Relaxed crystal structures

Mg4Hf12N15F (I4/mmm), no spin, relaxed in r2SCAN:
{"group": "I4/mmm", "cell": {"a": 9.02, "c": 8.969}, "sites": [["F", "2a", 0, 0, 0], ["N", "2b", 0, 0, 0.5], ["N", "4c", 0, 0.5, 0], ["Mg", "4e", 0, 0, 0.2618], ["Mg", "4d", 0, 0.5, 0.25], ["Hf", "8i", 0.2698, 0, 0], ["Hf", "8j", 0.2513, 0.5, 0], ["Hf", "8f", 0.25, 0.25, 0.25], ["N", "8h", 0.2479, 0.2479, 0], ["N", "16n", 0, 0.2479, 0.2468]]}

Mg4Hf12ON15 (I4/mmm), no spin, relaxed in r2SCAN:
{"group": "I4/mmm", "cell": {"a": 8.982, "c": 8.96}, "sites": [["O", "2a", 0, 0, 0], ["N", "2b", 0, 0, 0.5], ["N", "4c", 0, 0.5, 0], ["Mg", "4e", 0, 0, 0.2517], ["Mg", "4d", 0, 0.5, 0.25], ["Hf", "8i", 0.2599, 0, 0], ["Hf", "8j", 0.2508, 0.5, 0], ["Hf", "8f", 0.25, 0.25, 0.25], ["N", "8h", 0.2492, 0.2492, 0], ["N", "16n", 0, 0.2489, 0.2482]]}

Mg4Hf12N15H (I4/mmm), no spin, relaxed in r2SCAN:
{"group": "I4/mmm", "cell": {"a": 8.977, "c": 8.993}, "sites": [["H", "2a", 0, 0, 0], ["N", "2b", 0, 0, 0.5], ["N", "4c", 0, 0.5, 0], ["Mg", "4e", 0, 0, 0.2591], ["Mg", "4d", 0, 0.5, 0.25], ["Hf", "8i", 0.2617, 0, 0], ["Hf", "8j", 0.2493, 0.5, 0], ["Hf", "8f", 0.25, 0.25, 0.25], ["N", "8h", 0.2496, 0.2496, 0], ["N", "16n", 0, 0.2502, 0.2491]]}
